Relaxed crystal structures

SrNi2P2 (I4/mmm), relaxed in r2SCAN:
{"group": "I4/mmm", "cell": {"a": 3.888, "c": 11.1}, "sites": [["Sr", "2a", 0, 0, 0], ["Ni", "4d", 0, 0.5, 0.25], ["P", "4e", 0, 0, 0.3485]]}

CaNiPdP2 (I-4m2), relaxed in r2SCAN:
{"group": "I-4m2", "cell": {"a": 4.025, "c": 9.533}, "sites": [["Ca", "2a", 0, 0, 0], ["Ni", "2c", 0, 0.5, 0.25], ["Pd", "2d", 0, 0.5, 0.75], ["P", "4e", 0, 0, 0.3831]]}

YNi2GeP (I4mm), relaxed in r2SCAN:
{"group": "I4mm", "cell": {"a": 3.931, "c": 9.622}, "sites": [["Y", "2a", 0, 0, 0.99], ["Ni", "4b", 0, 0.5, 0.2491], ["P", "2a", 0, 0, 0.3628], ["Ge", "2a", 0, 0, 0.6162]]}

YbNi2GeP (I4mm), relaxed in r2SCAN:
{"group": "I4mm", "cell": {"a": 3.919, "c": 9.617}, "sites": [["Yb", "2a", 0, 0, 0.99], ["Ni", "4b", 0, 0.5, 0.2501], ["P", "2a", 0, 0, 0.364], ["Ge", "2a", 0, 0, 0.6163]]}
